Relaxed structures: I-42m Cu2CdSnS4(001) on Fm-3m CaF2(110)

2 cells of Cu2CdSnS4(001) on 3 of CaF2(110), with [010] along [001]; the film is strained by +3.5% and −2.4% in the plane and −0.8% along its normal. The learned potential PET-MAD placed the film on the substrate, for up to three pairs of terminations. DFT then relaxed up to 6 Å on each side of the interface, with the rest of the substrate held and the rest of the film rigid, and the same atoms of each slab alone.

The interface (30 Ca, 10 Cd, 20 Cu, 60 F, 40 S and 10 Sn atoms), relaxed in r2SCAN+rVV10:
170
Lattice="0 5.4269 0 -11.5121 0 0 0 0 57.6" pbc="T T F"
F -11.509 1.426 6.513
F -7.672 1.426 6.513
F -3.835 1.426 6.513
F -11.509 4 6.521
F -7.671 4 6.521
F -3.834 4 6.521
Ca -9.591 2.713 6.701
Ca -5.753 2.713 6.701
Ca -1.916 2.713 6.701
Ca -11.511 0 8.372
Ca -7.673 0 8.372
Ca -3.836 0 8.372
F -9.591 1.349 8.475
F -5.754 1.349 8.475
F -1.917 1.349 8.475
F -9.591 4.078 8.477
F -5.754 4.078 8.477
F -1.916 4.078 8.477
F -11.511 1.355 10.359
F -7.673 1.355 10.359
F -3.836 1.355 10.359
Ca -9.593 2.713 10.394
Ca -5.755 2.713 10.394
Ca -1.918 2.713 10.394
F -7.674 4.071 10.36
F -3.836 4.071 10.36
F 0.001 4.071 10.36
Ca -7.675 0 12.289
Ca -3.837 0 12.289
Ca 0 0 12.289
F -9.593 1.357 12.289
F -5.756 1.357 12.289
F -1.919 1.357 12.289
F -9.593 4.07 12.289
F -5.756 4.07 12.289
F -1.919 4.07 12.289
F -7.675 1.357 14.207
F -3.837 1.357 14.207
F 0 1.357 14.207
Ca -9.593 2.713 14.207
Ca -5.756 2.713 14.207
Ca -1.919 2.713 14.207
F -7.675 4.07 14.207
F -3.837 4.07 14.207
F 0 4.07 14.207
Ca -7.675 0 16.126
Ca -3.837 0 16.126
Ca 0 0 16.126
F -9.593 1.357 16.126
F -5.756 1.357 16.126
F -1.919 1.357 16.126
F -9.593 4.07 16.126
F -5.756 4.07 16.126
F -1.919 4.07 16.126
F -7.675 1.357 18.045
F -3.837 1.357 18.045
F 0 1.357 18.045
Ca -9.593 2.713 18.045
Ca -5.756 2.713 18.045
Ca -1.919 2.713 18.045
F -7.675 4.07 18.045
F -3.837 4.07 18.045
F 0 4.07 18.045
Ca -0.003 0.007 19.934
Ca -7.669 5.424 19.934
Ca -3.836 0.002 19.959
F -9.62 1.356 19.957
F -5.727 1.354 19.977
F -1.921 1.369 19.957
F -9.565 4.076 19.956
F -5.752 4.062 19.956
F -1.944 4.078 19.977
F -7.698 1.356 21.797
F -11.483 4.08 21.801
F -3.757 1.356 21.918
F -0.054 1.383 21.881
Ca -9.591 2.718 21.901
Ca -5.749 2.679 21.905
Ca -1.92 2.758 21.905
F -7.618 4.052 21.881
F -3.913 4.083 21.916
F -5.807 1.174 23.603
F -1.865 4.272 23.596
Ca -11.444 0.033 23.661
F -9.543 1.319 23.715
F -9.638 4.117 23.721
Ca -7.736 5.406 23.659
Ca -3.834 0.009 23.773
F -1.936 1.485 24.031
F -5.726 3.961 24.024
Cu -1.301 2.536 25.781
Cu -6.345 2.925 25.788
S -11.122 1.253 26.377
S -8.027 4.218 26.383
S -5.138 1.269 26.482
S -2.49 4.203 26.482
Cd -9.575 2.734 27.776
Sn -6.646 0.043 27.939
Sn -0.986 0.004 27.94
Cd -3.815 2.736 28.068
S -8.102 1.365 29.377
S -11.038 4.112 29.377
S -2.285 1.332 29.509
S -5.343 4.145 29.508
Cu -9.57 0.026 30.567
Cu -3.814 0.026 30.611
Cu -6.731 2.701 30.653
Cu -0.898 2.777 30.653
S -10.95 1.425 31.801
S -5.194 1.425 31.801
S -8.191 4.052 31.8
S -2.435 4.052 31.8
Cd -6.692 0.025 33.301
Cd -0.936 0.025 33.301
Sn -9.57 2.738 33.318
Sn -3.814 2.738 33.318
S -8.181 1.416 34.821
S -2.425 1.416 34.821
S -10.959 4.061 34.82
S -5.203 4.061 34.82
Cu -9.571 0.025 36.024
Cu -3.815 0.025 36.024
Cu -6.693 2.739 35.984
Cu -0.937 2.739 35.984
S -11.069 1.339 37.186
S -5.313 1.339 37.186
S -8.072 4.138 37.187
S -2.316 4.138 37.187
Sn -6.692 0.024 38.704
Sn -0.936 0.024 38.704
Cd -9.57 2.738 38.687
Cd -3.814 2.738 38.687
S -8.081 1.347 40.206
S -2.325 1.347 40.206
S -11.059 4.129 40.207
S -5.303 4.129 40.207
Cu -9.571 0.026 41.37
Cu -3.815 0.026 41.37
Cu -6.693 2.738 41.41
Cu -0.937 2.738 41.41
S -10.95 1.425 42.573
S -5.194 1.425 42.573
S -8.191 4.052 42.572
S -2.435 4.052 42.572
Cd -6.692 0.025 44.073
Cd -0.936 0.025 44.073
Sn -9.57 2.738 44.09
Sn -3.814 2.738 44.09
S -8.181 1.416 45.593
S -2.425 1.416 45.593
S -10.959 4.061 45.592
S -5.203 4.061 45.592
Cu -9.566 0.019 46.804
Cu -3.81 0.019 46.804
Cu -6.689 2.734 46.751
Cu -0.933 2.734 46.751
S -11.058 1.345 47.939
S -5.302 1.345 47.939
S -8.072 4.129 47.94
S -2.316 4.129 47.94
Sn -6.688 0.025 49.456
Sn -0.932 0.025 49.456
Cd -9.567 2.737 49.495
Cd -3.811 2.737 49.495
S -8.153 1.217 50.987
S -2.397 1.217 50.987
S -10.97 4.267 50.987
S -5.214 4.267 50.987
Cu -6.69 2.749 51.086
Cu -0.934 2.749 51.086

The strained slab of I-42m Cu2CdSnS4(001) alone (10 Cd, 20 Cu, 40 S and 10 Sn atoms), relaxed in r2SCAN+rVV10:
80
Lattice="0 5.4269 0 -11.5121 0 0 0 0 38.4" pbc="T T F"
Cu -6.681 2.759 6.785
Cu -0.925 2.759 6.785
S -10.962 1.236 6.89
S -5.206 1.236 6.89
S -8.155 4.284 6.891
S -2.399 4.284 6.891
Sn -6.678 0.044 8.43
Sn -0.922 0.044 8.43
Cd -9.556 2.757 8.407
Cd -3.8 2.757 8.407
S -8.063 1.362 9.943
S -2.307 1.362 9.943
S -11.049 4.152 9.942
S -5.293 4.152 9.942
Cu -9.556 0.042 11.092
Cu -3.799 0.042 11.092
Cu -6.678 2.756 11.142
Cu -0.921 2.756 11.142
S -10.935 1.442 12.301
S -5.179 1.442 12.301
S -8.176 4.07 12.3
S -2.42 4.07 12.3
Cd -6.677 0.042 13.801
Cd -0.921 0.042 13.801
Sn -9.555 2.755 13.818
Sn -3.799 2.755 13.818
S -8.166 1.433 15.322
S -2.41 1.433 15.322
S -10.944 4.079 15.32
S -5.188 4.079 15.32
Cu -9.556 0.042 16.524
Cu -3.8 0.042 16.524
Cu -6.678 2.757 16.484
Cu -0.922 2.757 16.484
S -11.054 1.357 17.686
S -5.298 1.357 17.686
S -8.057 4.156 17.687
S -2.301 4.156 17.687
Sn -6.677 0.042 19.204
Sn -0.921 0.042 19.204
Cd -9.555 2.756 19.187
Cd -3.799 2.756 19.187
S -8.066 1.365 20.706
S -2.31 1.365 20.706
S -11.044 4.147 20.707
S -5.288 4.147 20.707
Cu -9.556 0.043 21.87
Cu -3.8 0.043 21.87
Cu -6.678 2.756 21.91
Cu -0.922 2.756 21.91
S -10.935 1.442 23.073
S -5.179 1.442 23.073
S -8.176 4.07 23.072
S -2.42 4.07 23.072
Cd -6.677 0.042 24.573
Cd -0.921 0.042 24.573
Sn -9.555 2.755 24.59
Sn -3.799 2.755 24.59
S -8.166 1.433 26.093
S -2.41 1.433 26.093
S -10.944 4.079 26.092
S -5.188 4.079 26.092
Cu -9.551 0.036 27.304
Cu -3.795 0.036 27.304
Cu -6.674 2.752 27.251
Cu -0.918 2.752 27.251
S -11.043 1.363 28.439
S -5.287 1.363 28.439
S -8.057 4.146 28.44
S -2.301 4.146 28.44
Sn -6.673 0.043 29.956
Sn -0.917 0.043 29.956
Cd -9.552 2.755 29.995
Cd -3.796 2.755 29.995
S -8.138 1.235 31.488
S -2.381 1.235 31.488
S -10.955 4.285 31.486
S -5.199 4.285 31.486
Cu -6.675 2.767 31.585
Cu -0.919 2.767 31.585
